Relaxed structures: Hf2O3

A uniaxial stress strained Hf2O3 along [010]. Positive strain is tensile. The atoms and the rest of the lattice relaxed, so that the only stress is the imposed one.

Hf2O3 (C2/m), -1.5% uniaxial strain along [010], relaxed in r2SCAN:
{"group": "C2/m", "cell": {"a": 5.427, "b": 9.032, "c": 5.432, "beta": 105.77}, "sites": [["Hf", "2a", 0, 0, 0], ["Hf", "2d", 0, 0.5, 0.5], ["Hf", "4g", 0, 0.3101, 0], ["O", "4i", 0.2079, 0.5, 0.2136], ["O", "8j", 0.2344, 0.3431, 0.7388]]}

Hf2O3 (C2/m), -1.5% uniaxial strain along [010], relaxed in PBEsol:
{"group": "C2/m", "cell": {"a": 5.379, "b": 9.056, "c": 5.385, "beta": 106.67}, "sites": [["Hf", "2a", 0, 0, 0], ["Hf", "2d", 0, 0.5, 0.5], ["Hf", "4g", 0, 0.3131, 0], ["O", "4i", 0.2149, 0.5, 0.2181], ["O", "8j", 0.2388, 0.3412, 0.74]]}

Hf2O3 (C2/m), -0.75% uniaxial strain along [010], relaxed in r2SCAN:
{"group": "C2/m", "cell": {"a": 5.401, "b": 9.101, "c": 5.429, "beta": 105.81}, "sites": [["Hf", "2a", 0, 0, 0], ["Hf", "2d", 0, 0.5, 0.5], ["Hf", "4g", 0, 0.3099, 0], ["O", "4i", 0.2075, 0.5, 0.213], ["O", "8j", 0.2353, 0.3437, 0.7382]]}

Hf2O3 (C2/m), -0.75% uniaxial strain along [010], relaxed in PBEsol:
{"group": "C2/m", "cell": {"a": 5.365, "b": 9.125, "c": 5.375, "beta": 106.81}, "sites": [["Hf", "2a", 0, 0, 0], ["Hf", "2d", 0, 0.5, 0.5], ["Hf", "4g", 0, 0.313, 0], ["O", "4i", 0.2147, 0.5, 0.2177], ["O", "8j", 0.2395, 0.3415, 0.74]]}

Hf2O3 (C2/m), +0.75% uniaxial strain along [010], relaxed in r2SCAN:
{"group": "C2/m", "cell": {"a": 5.348, "b": 9.238, "c": 5.424, "beta": 105.86}, "sites": [["Hf", "2a", 0, 0, 0], ["Hf", "2d", 0, 0.5, 0.5], ["Hf", "4g", 0, 0.3095, 0], ["O", "4i", 0.2069, 0.5, 0.2117], ["O", "8j", 0.2373, 0.3453, 0.7372]]}

Hf2O3 (C2/m), +0.75% uniaxial strain along [010], relaxed in PBEsol:
{"group": "C2/m", "cell": {"a": 5.337, "b": 9.263, "c": 5.353, "beta": 107.13}, "sites": [["Hf", "2a", 0, 0, 0], ["Hf", "2d", 0, 0.5, 0.5], ["Hf", "4g", 0, 0.3128, 0], ["O", "4i", 0.2145, 0.5, 0.2171], ["O", "8j", 0.241, 0.3423, 0.7401]]}

Hf2O3 (C2/m), +1.5% uniaxial strain along [010], relaxed in r2SCAN:
{"group": "C2/m", "cell": {"a": 5.323, "b": 9.307, "c": 5.422, "beta": 105.86}, "sites": [["Hf", "2a", 0, 0, 0], ["Hf", "2d", 0, 0.5, 0.5], ["Hf", "4g", 0, 0.3092, 0], ["O", "4i", 0.2064, 0.5, 0.211], ["O", "8j", 0.2383, 0.3463, 0.7368]]}

Hf2O3 (C2/m), +1.5% uniaxial strain along [010], relaxed in PBEsol:
{"group": "C2/m", "cell": {"a": 5.324, "b": 9.332, "c": 5.342, "beta": 107.29}, "sites": [["Hf", "2a", 0, 0, 0], ["Hf", "2d", 0, 0.5, 0.5], ["Hf", "4g", 0, 0.3128, 0], ["O", "4i", 0.2145, 0.5, 0.2169], ["O", "8j", 0.2418, 0.3426, 0.7402]]}

Hf2O3 (C2/m), +1.5% uniaxial strain along [010], other dimensions held, relaxed in r2SCAN:
{"group": "C2/m", "cell": {"a": 5.374, "b": 9.307, "c": 5.427, "beta": 105.84}, "sites": [["Hf", "2a", 0, 0, 0], ["Hf", "2d", 0, 0.5, 0.5], ["Hf", "4g", 0, 0.3093, 0], ["O", "4i", 0.2058, 0.5, 0.2106], ["O", "8j", 0.237, 0.3463, 0.7382]]}

Hf2O3 (C2/m), +1.5% uniaxial strain along [010], other dimensions held, relaxed in PBEsol:
{"group": "C2/m", "cell": {"a": 5.351, "b": 9.332, "c": 5.364, "beta": 106.97}, "sites": [["Hf", "2a", 0, 0, 0], ["Hf", "2d", 0, 0.5, 0.5], ["Hf", "4g", 0, 0.3124, 0], ["O", "4i", 0.2126, 0.5, 0.2152], ["O", "8j", 0.2412, 0.3435, 0.7409]]}
